Relaxed structures from a DFT study of these cases:
- a 2-atom Mg cluster on monolayer WSe2
- a single Mg adatom on monolayer WSe2
- a 3-atom Mg cluster on monolayer WSe2
- a 4-atom Mg cluster on monolayer WSe2
- a 5-atom Mg cluster on monolayer WSe2
- a 6-atom Mg cluster on monolayer WSe2

They can include metastable forms and reference structures, such as a clean host or a free molecule. Learned potentials proposed many of the starting structures, and made any amorphous part.

A slab (Mg4Se32W16), relaxed in PBEsol:
52
Lattice="13.0828 0 0 6.5414 11.33 0 0 0 21.6103" pbc="T T F"
Se 8.173 0.941 1.948
Se 13.083 3.77 1.936
Se 9.818 9.439 1.949
Se 16.359 9.445 1.935
Se 1.645 0.946 1.964
Se 4.903 0.946 1.966
Se 11.446 0.945 1.955
Se 3.273 3.783 1.956
Se 6.531 3.783 1.958
Se 9.813 3.782 1.95
Se 4.903 6.605 1.956
Se 8.174 6.611 1.966
Se 11.446 6.613 1.96
Se 14.726 6.604 1.966
Se 6.546 9.434 1.965
Se 13.078 9.441 1.959
W 6.545 0.008 3.633
W 13.081 0.002 3.626
W 4.903 2.841 3.637
W 8.176 2.832 3.62
W 11.446 2.841 3.624
W 14.713 2.85 3.623
W 13.08 5.641 3.613
W 3.285 5.656 3.644
W 6.532 5.664 3.638
W 9.808 5.659 3.634
W 8.194 8.496 3.637
W 11.438 8.503 3.635
W 14.737 8.511 3.611
W 17.972 8.493 3.622
W 9.821 11.315 3.638
W 16.344 11.326 3.624
Se 1.634 0.948 5.295
Se 4.909 0.947 5.311
Se 11.445 0.946 5.293
Se 8.18 0.955 5.303
Se 3.27 3.774 5.33
Se 6.545 3.775 5.311
Se 9.805 3.768 5.303
Se 13.073 3.78 5.317
Se 4.908 6.611 5.331
Se 8.176 6.606 5.312
Se 11.449 6.588 5.325
Se 14.7 6.619 5.329
Se 6.538 9.441 5.294
Se 9.827 9.433 5.334
Se 16.346 9.448 5.313
Se 13.101 9.452 5.322
Mg 3.283 5.657 7.666
Mg 11.58 8.426 7.698
Mg 13.244 5.664 7.758
Mg 14.8 8.363 7.755

A slab (Mg4Se32W16), relaxed in rev-vdW-DF2:
52
Lattice="13.2181 0 0 6.609 11.4472 0 0 0 21.8338" pbc="T T F"
Se 1.657 0.955 1.992
Se 4.956 0.955 1.993
Se 8.257 0.953 1.983
Se 11.564 0.955 1.986
Se 3.308 3.818 1.984
Se 6.604 3.819 1.988
Se 9.912 3.82 1.984
Se 13.218 3.812 1.972
Se 4.956 6.674 1.984
Se 8.26 6.677 1.993
Se 11.565 6.679 1.992
Se 14.876 6.674 1.991
Se 6.611 9.535 1.992
Se 9.916 9.538 1.979
Se 13.217 9.539 1.991
Se 16.525 9.541 1.972
W 6.611 0.008 3.673
W 9.908 0 3.664
W 13.214 0.002 3.667
W 4.956 2.867 3.673
W 8.261 2.862 3.664
W 11.562 2.867 3.664
W 14.868 2.875 3.659
W 3.317 5.716 3.675
W 6.605 5.722 3.673
W 9.907 5.718 3.673
W 13.22 5.707 3.655
W 8.272 8.584 3.673
W 11.556 8.591 3.669
W 14.886 8.592 3.655
W 18.162 8.581 3.659
W 9.92 11.439 3.673
Se 1.651 0.958 5.345
Se 11.564 0.955 5.346
Se 6.605 9.538 5.345
Se 4.957 0.957 5.359
Se 8.264 0.961 5.353
Se 3.306 3.815 5.366
Se 6.612 3.814 5.357
Se 9.909 3.81 5.354
Se 13.211 3.817 5.355
Se 4.958 6.675 5.366
Se 8.259 6.676 5.359
Se 11.567 6.666 5.363
Se 14.864 6.681 5.376
Se 9.921 9.535 5.368
Se 13.229 9.544 5.363
Se 16.518 9.544 5.355
Mg 3.376 5.686 7.921
Mg 13.38 5.696 7.926
Mg 14.974 8.46 7.927
Mg 11.684 8.514 7.957

A slab (Mg4Se32W16), relaxed in PBEsol:
52
Lattice="13.0828 0 0 6.5414 11.33 0 0 0 21.6103" pbc="T T F"
Se 8.177 0.943 1.944
Se 6.54 3.778 1.944
Se 9.813 3.777 1.943
Se 4.907 0.945 1.952
Se 11.447 0.945 1.951
Se 1.636 0.954 1.965
Se 3.268 3.786 1.963
Se 13.086 3.785 1.962
Se 4.897 6.608 1.962
Se 8.177 6.609 1.951
Se 11.457 6.607 1.962
Se 14.718 6.609 1.955
Se 6.533 9.437 1.965
Se 9.821 9.437 1.965
Se 13.089 9.434 1.963
Se 16.348 9.434 1.962
W 3.275 0.003 3.632
W 6.547 0.009 3.622
W 9.806 0.008 3.622
W 13.078 0.003 3.631
W 4.917 2.833 3.622
W 8.177 2.832 3.614
W 11.436 2.833 3.622
W 14.718 2.844 3.64
W 6.546 5.656 3.622
W 9.807 5.655 3.622
W 13.086 5.667 3.639
W 16.349 5.667 3.639
W 8.176 8.492 3.631
W 11.457 8.492 3.64
W 14.718 8.493 3.639
W 17.979 8.492 3.639
Se 1.635 0.941 5.304
Se 4.912 0.947 5.301
Se 11.442 0.948 5.3
Se 8.177 0.957 5.299
Se 3.285 3.771 5.324
Se 6.553 3.77 5.299
Se 9.801 3.77 5.299
Se 13.068 3.771 5.324
Se 4.919 6.6 5.323
Se 8.177 6.603 5.3
Se 11.435 6.6 5.324
Se 14.718 6.609 5.339
Se 6.544 9.443 5.303
Se 9.809 9.443 5.304
Se 13.085 9.457 5.324
Se 16.352 9.457 5.323
Mg 13.159 5.704 7.725
Mg 16.286 5.708 7.713
Mg 14.718 8.414 7.721
Mg 14.732 6.606 10.185

A slab (Mg4Se32W16), relaxed in rev-vdW-DF2:
52
Lattice="13.2181 0 0 6.609 11.4472 0 0 0 21.8338" pbc="T T F"
Se 1.652 0.961 1.994
Se 4.958 0.954 1.983
Se 8.261 0.953 1.977
Se 11.565 0.954 1.983
Se 3.303 3.822 1.989
Se 6.609 3.816 1.977
Se 9.914 3.816 1.977
Se 13.219 3.823 1.989
Se 4.95 6.675 1.989
Se 8.261 6.676 1.984
Se 11.573 6.675 1.989
Se 14.871 6.678 1.989
Se 6.603 9.536 1.994
Se 9.92 9.536 1.994
Se 13.223 9.535 1.989
Se 16.517 9.535 1.989
W 3.309 0.003 3.671
W 6.613 0.006 3.662
W 9.909 0.006 3.662
W 13.214 0.002 3.671
W 4.965 2.862 3.662
W 8.262 2.862 3.657
W 11.558 2.863 3.662
W 14.87 2.872 3.673
W 3.306 5.723 3.675
W 6.612 5.716 3.662
W 9.911 5.716 3.662
W 13.217 5.723 3.675
W 8.261 8.581 3.671
W 11.575 8.58 3.673
W 14.871 8.587 3.675
W 18.166 8.58 3.673
Se 4.962 0.957 5.348
Se 8.261 0.963 5.347
Se 11.561 0.957 5.348
Se 6.617 3.811 5.347
Se 9.905 3.811 5.347
Se 8.261 6.671 5.348
Se 1.652 0.954 5.35
Se 3.316 3.811 5.365
Se 13.207 3.811 5.365
Se 4.966 6.67 5.365
Se 11.557 6.67 5.365
Se 14.87 6.678 5.38
Se 6.609 9.539 5.35
Se 9.914 9.539 5.35
Se 13.22 9.551 5.365
Se 16.521 9.551 5.364
Mg 13.269 5.753 7.916
Mg 16.474 5.752 7.907
Mg 14.871 8.528 7.913
Mg 14.879 6.675 10.488

A slab (Mg5Se32W16), relaxed in r2SCAN+rVV10:
53
Lattice="13.1976 0 0 6.5988 11.4295 0 0 0 21.8" pbc="T T F"
Se 1.653 0.952 1.987
Se 4.953 0.951 2.009
Se 8.237 0.96 2.031
Se 11.556 0.957 2.012
Se 3.302 3.805 2.002
Se 6.603 3.808 2.011
Se 9.894 3.796 1.975
Se 13.201 3.805 1.997
Se 4.948 6.664 1.984
Se 8.246 6.66 2
Se 11.546 6.67 1.992
Se 14.851 6.669 1.99
Se 6.581 9.531 1.969
Se 9.905 9.532 2.001
Se 13.212 9.536 1.971
Se 16.5 9.527 2.008
W 9.898 5.669 3.644
W 8.21 8.592 3.625
W 11.591 8.594 3.641
W 3.287 0.022 3.668
W 9.903 0.001 3.672
W 1.65 2.848 3.662
W 4.943 2.858 3.671
W 8.267 2.887 3.68
W 11.538 2.873 3.665
W 3.301 5.717 3.657
W 6.573 5.714 3.667
W 13.21 5.709 3.651
W 4.963 8.56 3.656
W 14.834 8.57 3.661
W 6.616 11.415 3.659
W 13.177 11.399 3.676
Se 1.648 0.955 5.347
Se 8.244 0.953 5.328
Se 11.557 0.955 5.324
Se 3.293 3.815 5.334
Se 13.202 3.812 5.324
Se 4.939 6.667 5.342
Se 8.258 6.684 5.333
Se 11.557 6.669 5.306
Se 14.848 6.664 5.326
Se 6.607 9.514 5.35
Se 9.89 9.505 5.333
Se 16.499 9.519 5.321
Se 4.938 0.958 5.357
Se 6.589 3.817 5.352
Se 9.91 3.828 5.37
Se 13.194 9.504 5.364
Mg 6.584 5.91 7.678
Mg 9.85 11.283 7.667
Mg 9.601 5.919 7.814
Mg 11.265 8.618 7.779
Mg 8.039 8.697 7.767

A slab (Mg5Se32W16), relaxed in r2SCAN+rVV10:
53
Lattice="13.1976 0 0 6.5988 11.4295 0 0 0 21.8" pbc="T T F"
Se 1.65 0.95 1.975
Se 4.946 0.945 2.004
Se 8.248 0.952 1.99
Se 11.549 0.954 1.993
Se 3.286 3.818 1.986
Se 6.603 3.82 2.002
Se 9.908 3.817 1.99
Se 13.199 3.81 2.004
Se 4.949 6.663 1.981
Se 8.25 6.666 2.003
Se 11.543 6.672 2.026
Se 14.855 6.67 2.009
Se 6.603 9.522 2
Se 9.902 9.524 2.005
Se 13.198 9.517 1.992
Se 16.499 9.524 1.999
W 4.928 2.869 3.641
W 0.007 0.006 3.653
W 3.272 0.006 3.663
W 9.9 -0.001 3.656
W 1.651 2.836 3.655
W 8.27 2.862 3.651
W 11.546 2.854 3.662
W 3.312 5.716 3.663
W 6.582 5.734 3.665
W 9.882 5.701 3.675
W 13.207 5.711 3.67
W 4.949 8.559 3.655
W 8.248 8.57 3.663
W 11.556 8.591 3.676
W 14.845 8.576 3.666
W 13.202 11.406 3.657
Se 11.554 0.946 5.324
Se 1.654 0.957 5.345
Se 4.948 0.971 5.334
Se 8.249 0.958 5.316
Se 3.307 3.796 5.349
Se 6.587 3.802 5.333
Se 9.894 3.803 5.345
Se 13.204 3.801 5.326
Se 4.949 6.66 5.347
Se 8.238 6.665 5.349
Se 11.547 6.668 5.331
Se 14.855 6.667 5.331
Se 6.594 9.529 5.322
Se 9.896 9.536 5.342
Se 16.506 9.523 5.325
Se 13.2 9.534 5.356
Mg 8.168 4.623 7.846
Mg 11.585 10.629 7.837
Mg 3.517 1.828 7.86
Mg 6.753 1.811 7.902
Mg 5.146 4.588 7.857

A slab (Mg5Se32W16), relaxed in r2SCAN+rVV10:
53
Lattice="13.1976 0 0 6.5988 11.4295 0 0 0 21.8" pbc="T T F"
Se 11.548 0.948 2.002
Se 1.647 0.951 2.004
Se 4.953 0.952 2.011
Se 8.25 0.954 2.004
Se 3.301 3.813 2.012
Se 6.601 3.811 2.004
Se 9.895 3.809 1.988
Se 13.199 3.812 1.998
Se 4.951 6.668 2.004
Se 8.246 6.665 1.988
Se 11.552 6.67 1.994
Se 14.846 6.664 1.983
Se 6.595 9.527 2.002
Se 9.902 9.524 1.999
Se 13.193 9.524 1.982
Se 16.496 9.524 1.995
W 14.821 8.558 3.645
W 0.001 0.001 3.673
W 9.891 0.003 3.661
W 4.957 2.862 3.673
W 8.254 2.867 3.667
W 11.538 2.869 3.653
W 14.841 2.854 3.67
W 6.61 5.714 3.666
W 9.895 5.713 3.651
W 13.201 5.721 3.659
W 16.488 5.732 3.661
W 4.949 8.564 3.661
W 8.254 8.558 3.653
W 11.555 8.572 3.66
W 9.892 11.426 3.669
W 13.208 11.412 3.661
Se 4.952 0.947 5.327
Se 1.651 0.953 5.34
Se 8.249 0.961 5.348
Se 11.547 0.969 5.332
Se 3.296 3.815 5.328
Se 6.604 3.813 5.336
Se 9.902 3.824 5.329
Se 13.192 3.816 5.326
Se 4.958 6.663 5.348
Se 8.262 6.663 5.329
Se 11.543 6.664 5.323
Se 14.837 6.677 5.348
Se 6.612 9.515 5.332
Se 9.9 9.517 5.326
Se 13.202 9.511 5.349
Se 16.482 9.516 5.332
Mg 18.145 8.681 7.709
Mg 16.6 11.377 7.694
Mg 14.95 8.638 7.89
Mg 19.456 11.228 9.035
Mg 16.938 9.793 10.272

A slab (Mg5Se32W16), relaxed in r2SCAN+rVV10:
53
Lattice="13.1976 0 0 6.5988 11.4295 0 0 0 21.8" pbc="T T F"
Se 1.651 0.957 2.01
Se 4.951 0.954 2.002
Se 8.246 0.952 1.989
Se 11.549 0.956 1.998
Se 3.3 3.81 2.005
Se 6.597 3.807 1.989
Se 9.902 3.812 1.995
Se 13.195 3.806 1.984
Se 4.944 6.668 2.002
Se 8.252 6.667 1.998
Se 11.544 6.668 1.981
Se 14.847 6.667 1.998
Se 6.596 9.522 2.005
Se 9.903 9.524 2.01
Se 13.199 9.525 2.003
Se 16.498 9.522 2.002
W 13.17 5.702 3.644
W 3.306 0.006 3.671
W 6.603 0.008 3.665
W 9.889 0.011 3.654
W 4.96 2.856 3.665
W 8.245 2.854 3.653
W 11.55 2.863 3.66
W 14.838 2.873 3.662
W 3.3 5.705 3.664
W 6.603 5.701 3.653
W 9.908 5.715 3.66
W 4.948 8.572 3.671
W 8.244 8.568 3.669
W 11.559 8.555 3.661
W 14.842 8.579 3.663
W 19.79 11.427 3.668
Se 1.646 0.956 5.327
Se 4.954 0.953 5.334
Se 8.25 0.964 5.329
Se 11.543 0.958 5.326
Se 3.308 3.802 5.346
Se 6.612 3.806 5.329
Se 9.894 3.807 5.324
Se 13.186 3.822 5.349
Se 4.964 6.657 5.331
Se 8.251 6.66 5.325
Se 11.554 6.655 5.349
Se 14.831 6.661 5.335
Se 6.601 9.525 5.338
Se 9.902 9.52 5.327
Se 13.198 9.534 5.345
Se 16.495 9.54 5.33
Mg 3.316 5.689 7.685
Mg 15.186 8.47 7.795
Mg 13.326 5.838 7.854
Mg 4.73 8.048 9.243
Mg 15.306 6.723 10.305

A slab (Mg5Se32W16), relaxed in r2SCAN+rVV10:
53
Lattice="13.1976 0 0 6.5988 11.4295 0 0 0 21.8" pbc="T T F"
Se 1.649 0.955 1.998
Se 4.95 0.951 1.987
Se 8.247 0.955 2.003
Se 11.55 0.958 2.01
Se 3.298 3.814 1.997
Se 6.601 3.807 1.99
Se 9.897 3.809 2.001
Se 13.202 3.807 1.987
Se 4.945 6.667 2
Se 8.253 6.668 2.001
Se 11.55 6.667 1.998
Se 14.853 6.667 1.981
Se 6.602 9.521 2.004
Se 9.899 9.524 2.002
Se 13.199 9.524 2.005
Se 16.494 9.523 2.011
W 13.225 5.705 3.647
W 3.306 0.013 3.655
W 6.589 0.01 3.664
W 9.892 0.006 3.669
W 4.951 2.851 3.653
W 8.238 2.858 3.665
W 11.551 2.875 3.662
W 14.848 2.862 3.661
W 6.592 5.703 3.654
W 9.897 5.701 3.661
W 16.485 5.718 3.662
W 14.837 8.55 3.662
W 4.953 8.568 3.671
W 8.248 8.573 3.671
W 11.55 8.579 3.663
W 6.605 11.425 3.668
Se 1.653 0.958 5.328
Se 4.946 0.963 5.331
Se 8.243 0.954 5.33
Se 11.552 0.957 5.326
Se 3.306 3.805 5.326
Se 6.586 3.808 5.327
Se 9.891 3.804 5.348
Se 13.21 3.818 5.345
Se 4.949 6.661 5.328
Se 8.236 6.658 5.329
Se 11.562 6.661 5.331
Se 6.599 9.524 5.34
Se 9.899 9.54 5.329
Se 13.195 9.534 5.345
Se 16.493 9.521 5.326
Se 14.842 6.656 5.352
Mg 9.959 5.606 7.729
Mg 11.174 8.467 7.779
Mg 13.115 5.929 7.896
Mg 8.406 7.945 9.141
Mg 11.06 6.772 10.344

A slab (Mg5Se32W16), relaxed in r2SCAN+rVV10:
53
Lattice="13.1976 0 0 6.5988 11.4295 0 0 0 21.8" pbc="T T F"
Se 1.649 0.956 1.993
Se 4.951 0.953 1.989
Se 8.249 0.95 1.99
Se 11.548 0.958 2.004
Se 3.301 3.811 1.992
Se 6.598 3.808 1.991
Se 9.895 3.813 2.01
Se 13.2 3.809 1.996
Se 4.947 6.665 2
Se 8.257 6.669 2.006
Se 11.547 6.669 2.012
Se 14.851 6.667 2.006
Se 6.601 9.52 2.009
Se 9.895 9.52 1.994
Se 13.199 9.525 1.997
Se 16.496 9.524 2.005
W 0.003 0.005 3.662
W 3.301 0 3.65
W 6.598 0.005 3.657
W 9.893 0.005 3.664
W 8.233 2.845 3.656
W 1.657 2.854 3.655
W 4.949 2.853 3.656
W 11.549 2.861 3.667
W 3.302 5.705 3.665
W 6.6 5.711 3.657
W 9.892 5.717 3.68
W 13.207 5.706 3.66
W 4.946 8.566 3.667
W 8.258 8.571 3.676
W 11.541 8.589 3.662
W 14.842 8.576 3.666
Se 1.654 0.948 5.325
Se 8.241 0.948 5.329
Se 11.549 0.95 5.334
Se 4.948 0.952 5.322
Se 3.307 3.798 5.33
Se 6.592 3.807 5.326
Se 9.885 3.797 5.327
Se 13.206 3.805 5.337
Se 4.957 6.662 5.329
Se 8.243 6.67 5.346
Se 11.546 6.686 5.34
Se 14.857 6.671 5.333
Se 6.597 9.529 5.33
Se 9.898 9.534 5.338
Se 13.193 9.539 5.332
Se 16.499 9.529 5.327
Mg 13.454 5.848 7.754
Mg 11.037 4.023 7.992
Mg 10.506 7.109 8.21
Mg 13.847 3.068 9.051
Mg 12.134 5.372 10.479

A slab (Mg5Se32W16), relaxed in r2SCAN+rVV10:
53
Lattice="13.1976 0 0 6.5988 11.4295 0 0 0 21.8" pbc="T T F"
Se 4.942 0.948 2.005
Se 8.247 0.947 1.991
Se 11.551 0.935 1.97
Se 1.65 0.95 2.014
Se 3.298 3.804 1.984
Se 6.593 3.811 1.991
Se 9.9 3.811 1.989
Se 13.203 3.802 1.998
Se 4.948 6.667 2.005
Se 8.235 6.678 1.971
Se 11.544 6.676 1.999
Se 14.864 6.677 1.97
Se 6.612 9.532 2.026
Se 9.897 9.526 2.014
Se 13.192 9.526 1.984
Se 16.496 9.524 2.005
W 8.236 2.85 3.649
W 11.549 2.809 3.64
W 9.857 5.739 3.64
W 13.232 5.734 3.625
W 3.303 0.002 3.68
W 9.903 0.013 3.662
W 13.18 0.03 3.677
W 1.673 2.858 3.671
W 4.943 2.861 3.661
W 6.612 5.713 3.662
W 16.483 5.7 3.655
W 8.266 8.542 3.677
W 11.56 8.592 3.671
W 14.828 8.567 3.655
W 18.145 8.571 3.669
W 13.198 11.422 3.66
Se 4.959 0.958 5.337
Se 8.246 0.955 5.327
Se 3.306 3.811 5.349
Se 6.6 3.806 5.328
Se 9.892 3.806 5.302
Se 13.184 3.829 5.339
Se 11.558 6.645 5.339
Se 4.947 6.661 5.322
Se 14.84 6.663 5.343
Se 6.602 9.526 5.329
Se 13.202 9.53 5.349
Se 16.491 9.526 5.322
Se 1.656 0.962 5.36
Se 11.533 0.967 5.365
Se 8.253 6.647 5.364
Se 9.909 9.525 5.361
Mg 14.803 2.986 7.655
Mg 11.639 8.469 7.658
Mg 11.785 3.078 7.815
Mg 10.202 5.811 7.806
Mg 13.387 5.824 7.77

A slab (Mg5Se32W16), relaxed in r2SCAN+rVV10:
53
Lattice="13.1976 0 0 6.5988 11.4295 0 0 0 21.8" pbc="T T F"
Se 1.656 0.944 1.997
Se 4.948 0.947 1.984
Se 8.243 0.954 1.991
Se 11.549 0.953 1.988
Se 3.317 3.82 1.97
Se 6.598 3.81 2.006
Se 9.884 3.821 1.972
Se 13.193 3.819 1.997
Se 4.949 6.667 2.006
Se 8.261 6.674 2.026
Se 11.546 6.668 2.014
Se 14.842 6.669 1.984
Se 6.601 9.507 1.972
Se 9.898 9.522 2.014
Se 13.191 9.521 2.005
Se 16.496 9.519 1.991
W 1.682 2.876 3.623
W 11.509 2.88 3.64
W 6.599 11.385 3.64
W 16.484 11.422 3.649
W 3.322 0.001 3.67
W 6.593 0.005 3.661
W 4.936 2.843 3.655
W 8.261 2.854 3.664
W 6.598 5.714 3.67
W 9.913 5.686 3.677
W 13.21 5.733 3.67
W 16.478 5.71 3.655
W 8.232 8.599 3.677
W 11.553 8.575 3.679
W 14.849 8.565 3.661
W 18.15 8.585 3.664
Se 8.25 0.948 5.328
Se 11.541 0.949 5.303
Se 1.635 0.973 5.338
Se 4.956 0.953 5.349
Se 3.291 3.805 5.342
Se 6.596 3.804 5.323
Se 13.208 3.786 5.338
Se 4.943 6.668 5.323
Se 8.251 6.668 5.331
Se 14.852 6.673 5.349
Se 13.208 9.53 5.337
Se 16.494 9.528 5.328
Se 9.905 3.79 5.364
Se 11.559 6.668 5.359
Se 6.585 9.54 5.364
Se 9.904 9.533 5.359
Mg 3.248 0.115 7.651
Mg 13.273 5.615 7.651
Mg 0.244 0.217 7.817
Mg 1.852 2.972 7.775
Mg 11.867 2.957 7.821

A slab (Mg5Se32W16), relaxed in r2SCAN+rVV10:
53
Lattice="13.1976 0 0 6.5988 11.4295 0 0 0 21.8" pbc="T T F"
Se 4.957 0.949 2.01
Se 11.544 0.947 2.004
Se 1.647 0.951 2
Se 8.248 0.955 2.002
Se 3.301 3.819 2.01
Se 6.603 3.812 2.002
Se 9.895 3.812 1.985
Se 13.198 3.814 1.997
Se 4.95 6.666 2.003
Se 8.249 6.664 1.985
Se 11.55 6.668 1.995
Se 14.844 6.667 1.975
Se 6.593 9.524 2.004
Se 9.902 9.522 1.997
Se 13.196 9.521 1.976
Se 16.492 9.522 1.996
W 14.818 8.555 3.645
W 0.002 0.001 3.671
W 9.885 0.004 3.663
W 4.958 2.862 3.668
W 8.259 2.87 3.665
W 11.536 2.873 3.653
W 14.841 2.856 3.667
W 6.615 5.717 3.664
W 9.892 5.711 3.654
W 13.203 5.724 3.659
W 16.484 5.739 3.66
W 4.946 8.559 3.663
W 8.256 8.554 3.653
W 11.559 8.572 3.659
W 9.893 11.425 3.667
W 13.213 11.407 3.66
Se 4.954 0.946 5.323
Se 1.653 0.955 5.339
Se 11.547 0.97 5.33
Se 3.296 3.816 5.323
Se 6.605 3.813 5.332
Se 9.902 3.823 5.334
Se 13.193 3.816 5.325
Se 8.261 6.663 5.334
Se 11.543 6.665 5.325
Se 6.613 9.516 5.33
Se 9.902 9.517 5.325
Se 16.479 9.514 5.341
Se 8.247 0.966 5.356
Se 4.96 6.659 5.355
Se 14.834 6.678 5.361
Se 13.201 9.507 5.361
Mg 18.205 8.698 7.622
Mg 16.626 11.418 7.623
Mg 14.968 8.639 7.677
Mg 19.192 11.088 9.372
Mg 16.651 9.612 10.118

A slab (Mg5Se32W16), relaxed in r2SCAN+rVV10:
53
Lattice="13.1976 0 0 6.5988 11.4295 0 0 0 21.8" pbc="T T F"
Se 1.65 0.957 1.997
Se 4.952 0.954 1.984
Se 8.245 0.954 2.001
Se 11.547 0.96 2.009
Se 3.297 3.811 1.995
Se 6.598 3.808 1.985
Se 9.896 3.809 2
Se 13.203 3.81 1.974
Se 4.946 6.665 1.997
Se 8.254 6.666 2.005
Se 11.552 6.665 1.998
Se 14.849 6.664 1.975
Se 6.602 9.523 2.001
Se 9.902 9.52 2.003
Se 13.199 9.527 2.002
Se 16.49 9.521 2.01
W 13.228 5.696 3.645
W 3.311 0.014 3.654
W 6.588 0.013 3.664
W 9.889 0.005 3.669
W 4.955 2.852 3.654
W 8.233 2.86 3.663
W 11.56 2.884 3.658
W 14.841 2.867 3.66
W 6.591 5.698 3.655
W 9.899 5.699 3.663
W 16.486 5.715 3.659
W 14.832 8.548 3.66
W 4.954 8.568 3.668
W 8.248 8.574 3.672
W 11.559 8.58 3.663
W 6.605 11.428 3.667
Se 1.654 0.958 5.326
Se 4.946 0.964 5.335
Se 8.242 0.957 5.33
Se 11.551 0.962 5.322
Se 3.305 3.807 5.327
Se 6.586 3.805 5.334
Se 4.945 6.661 5.326
Se 8.235 6.658 5.331
Se 11.566 6.658 5.34
Se 6.596 9.527 5.339
Se 9.9 9.542 5.331
Se 16.492 9.518 5.323
Se 9.887 3.801 5.356
Se 13.211 3.821 5.362
Se 14.845 6.649 5.361
Se 13.198 9.538 5.355
Mg 9.847 5.829 7.632
Mg 13.106 5.775 7.652
Mg 11.417 8.542 7.666
Mg 8.883 8.17 9.459
Mg 11.428 6.69 10.133

A slab (Mg5Se32W16), relaxed in PBEsol:
53
Lattice="13.0828 0 0 6.5414 11.33 0 0 0 21.6103" pbc="T T F"
Se 11.449 0.929 1.935
Se 3.266 3.772 1.944
Se 9.814 3.778 1.948
Se 8.165 6.618 1.935
Se 14.737 6.62 1.927
Se 13.076 9.441 1.944
Se 1.638 0.942 1.973
Se 4.896 0.938 1.966
Se 8.176 0.938 1.953
Se 6.536 3.779 1.953
Se 13.088 3.767 1.959
Se 4.908 6.608 1.964
Se 11.442 6.618 1.959
Se 6.553 9.448 1.98
Se 9.812 9.445 1.973
Se 16.354 9.445 1.964
W 9.816 0.012 3.633
W 13.07 0.025 3.641
W 1.657 2.832 3.641
W 4.897 2.837 3.628
W 8.168 2.827 3.619
W 11.443 2.795 3.611
W 6.554 5.662 3.633
W 9.777 5.679 3.611
W 13.117 5.685 3.592
W 16.34 5.653 3.621
W 4.906 8.497 3.635
W 8.192 8.474 3.641
W 11.458 8.517 3.641
W 14.701 8.492 3.62
W 13.083 11.32 3.629
W 3.273 0.001 3.651
Se 8.171 0.947 5.304
Se 1.637 0.953 5.338
Se 4.916 0.95 5.314
Se 11.436 0.96 5.338
Se 3.276 3.78 5.327
Se 6.541 3.77 5.303
Se 9.804 3.772 5.291
Se 13.068 3.8 5.31
Se 4.902 6.604 5.296
Se 8.185 6.591 5.338
Se 11.461 6.585 5.309
Se 14.712 6.606 5.319
Se 6.544 9.443 5.303
Se 9.821 9.439 5.338
Se 13.089 9.445 5.326
Se 16.347 9.441 5.296
Mg 14.663 2.927 7.653
Mg 13.217 5.743 7.739
Mg 11.502 8.405 7.656
Mg 11.615 2.979 7.755
Mg 10.026 5.738 7.757

A slab (Mg5Se32W16), relaxed in rev-vdW-DF2:
53
Lattice="13.2181 0 0 6.609 11.4472 0 0 0 21.8338" pbc="T T F"
Se 11.568 0.944 1.969
Se 1.653 0.953 1.997
Se 4.951 0.951 1.994
Se 8.259 0.951 1.984
Se 3.301 3.81 1.976
Se 6.606 3.815 1.984
Se 9.915 3.817 1.982
Se 13.222 3.81 1.99
Se 4.958 6.677 1.992
Se 8.254 6.684 1.969
Se 11.563 6.684 1.99
Se 14.883 6.685 1.966
Se 6.618 9.544 2.005
Se 9.914 9.54 1.997
Se 13.212 9.539 1.976
Se 16.522 9.54 1.992
W 13.243 5.738 3.642
W 3.306 0.001 3.682
W 9.916 0.01 3.669
W 13.208 0.02 3.675
W 11.564 2.832 3.654
W 1.67 2.86 3.677
W 4.95 2.866 3.667
W 8.252 2.857 3.662
W 6.619 5.721 3.669
W 9.887 5.737 3.653
W 16.513 5.713 3.66
W 4.955 8.585 3.671
W 8.274 8.567 3.675
W 11.573 8.602 3.676
W 14.856 8.583 3.66
W 13.218 11.44 3.667
Se 9.908 3.812 5.34
Se 4.955 6.674 5.345
Se 6.611 9.54 5.349
Se 16.518 9.54 5.345
Se 1.656 0.959 5.375
Se 4.963 0.958 5.358
Se 8.258 0.954 5.352
Se 11.555 0.965 5.375
Se 3.309 3.817 5.368
Se 6.608 3.813 5.353
Se 13.209 3.831 5.361
Se 8.266 6.663 5.375
Se 11.574 6.662 5.361
Se 14.867 6.676 5.36
Se 9.92 9.539 5.375
Se 13.221 9.542 5.368
Mg 11.752 3 7.933
Mg 14.861 2.955 7.867
Mg 10.127 5.812 7.932
Mg 13.393 5.824 7.886
Mg 11.642 8.529 7.871

A slab (Mg5Se32W16), relaxed in PBEsol:
53
Lattice="13.0828 0 0 6.5414 11.33 0 0 0 21.6103" pbc="T T F"
Se 4.908 0.943 1.942
Se 6.544 3.775 1.942
Se 13.084 3.783 1.941
Se 14.713 6.605 1.939
Se 1.637 0.949 1.954
Se 8.173 0.947 1.957
Se 11.447 0.954 1.965
Se 3.266 3.779 1.951
Se 9.813 3.782 1.965
Se 4.903 6.605 1.953
Se 8.189 6.608 1.965
Se 11.45 6.607 1.97
Se 6.548 9.438 1.957
Se 9.819 9.432 1.964
Se 13.078 9.438 1.964
Se 16.344 9.438 1.964
W 3.28 0.011 3.621
W 6.532 0.01 3.629
W 9.805 0.004 3.631
W 4.912 2.83 3.616
W 8.163 2.836 3.63
W 14.713 2.841 3.626
W 11.459 2.853 3.63
W 6.537 5.651 3.621
W 9.81 5.656 3.645
W 13.109 5.65 3.627
W 16.344 5.665 3.624
W 4.91 8.493 3.628
W 8.178 8.497 3.639
W 11.454 8.504 3.643
W 14.705 8.478 3.629
W 6.547 11.329 3.629
Se 1.64 0.949 5.297
Se 8.171 0.947 5.303
Se 11.45 0.947 5.296
Se 4.904 0.958 5.306
Se 3.278 3.773 5.299
Se 6.528 3.772 5.306
Se 9.801 3.764 5.332
Se 13.097 3.782 5.339
Se 4.903 6.603 5.297
Se 8.156 6.604 5.316
Se 11.466 6.6 5.329
Se 14.721 6.595 5.339
Se 6.536 9.444 5.309
Se 16.352 9.437 5.295
Se 9.807 9.461 5.316
Se 13.087 9.457 5.332
Mg 13.01 5.707 7.646
Mg 9.772 5.765 7.631
Mg 11.334 8.473 7.652
Mg 8.779 8.13 9.411
Mg 11.332 6.653 10.142
